Relaxed crystal structures

Mg17GaAl11H (P1), no spin, relaxed in r2SCAN:
{"group": "P1", "cell": {"a": 9.078, "b": 9.067, "c": 9.073, "alpha": 109.34, "beta": 109.74, "gamma": 109.38}, "sites": [["Mg", "1a", 0, 0, 0], ["Mg", "1a", -0.0036, -0.0063, 0.3414], ["Mg", "1a", 0.3179, 0.3117, 0.053], ["Mg", "1a", 0.3368, 0.3371, 0.6865], ["Mg", "1a", 0.5976, 0.5951, 0.6285], ["Mg", "1a", 0.7115, 0.3093, 0.6581], ["Mg", "1a", 0.3123, 0.7082, 0.6606], ["Mg", "1a", 0.683, 0.3931, 0.3436], ["Mg", "1a", 0.3893, 0.6794, 0.3468], ["Mg", "1a", -0.0056, 0.3854, 0.0235], ["Mg", "1a", 0.396, -0.0037, 0.0271], ["Mg", "1a", -0.0004, 0.6486, 0.3391], ["Mg", "1a", 0.6488, -0.0114, 0.34], ["Mg", "1a", -0.0029, 0.6794, 0.742], ["Mg", "1a", 0.6793, -0.0082, 0.7386], ["Mg", "1a", 0.2894, 0.6034, 0.9495], ["Mg", "1a", 0.6005, 0.2817, 0.944], ["Ga", "1a", 0.637, 0.6247, 0.1566], ["Al", "1a", 0.8044, 0.8001, 0.5144], ["Al", "1a", -0.0113, 0.1674, 0.7005], ["Al", "1a", 0.1805, -0.0091, 0.7066], ["Al", "1a", -0.0044, 0.36, 0.5329], ["Al", "1a", 0.3646, -0.002, 0.5301], ["Al", "1a", 0.8211, 0.629, 0.976], ["Al", "1a", 0.6324, 0.813, 0.9752], ["Al", "1a", 0.1784, 0.3608, 0.3496], ["Al", "1a", 0.3643, 0.1862, 0.3434], ["Al", "1a", 0.1815, 0.82, 0.1604], ["Al", "1a", 0.8092, 0.1743, 0.1579], ["H", "1a", 0.2486, 0.4946, 0.0933]]}

Mg17GaAl11 (Cm), relaxed in MS2:
{"group": "Cm", "cell": {"a": 10.476, "b": 14.781, "c": 9.057, "beta": 125.38}, "sites": [["Mg", "2a", 0, 0, 0], ["Mg", "2a", -0.0015, 0, 0.345], ["Mg", "2a", 0.3182, 0, 0.0593], ["Mg", "2a", 0.3446, 0, 0.6904], ["Mg", "2a", 0.6055, 0, 0.6353], ["Mg", "4b", 0.0145, 0.3026, 0.6635], ["Mg", "4b", 0.04, 0.3561, 0.3476], ["Mg", "4b", 0.1991, 0.1976, 0.0299], ["Mg", "4b", 0.3269, 0.3282, 0.3459], ["Mg", "4b", 0.3421, 0.3411, 0.7417], ["Mg", "4b", 0.4488, 0.1576, 0.9529], ["Ga", "2a", 0.6331, 0, 0.1675], ["Al", "2a", 0.8141, 0, 0.5289], ["Al", "4b", 0.0924, 0.0927, 0.7121], ["Al", "4b", 0.1835, 0.1829, 0.5319], ["Al", "4b", 0.2274, 0.4077, 0.9806], ["Al", "4b", 0.2762, 0.0906, 0.3459], ["Al", "4b", 0.4982, 0.3167, 0.1609]]}
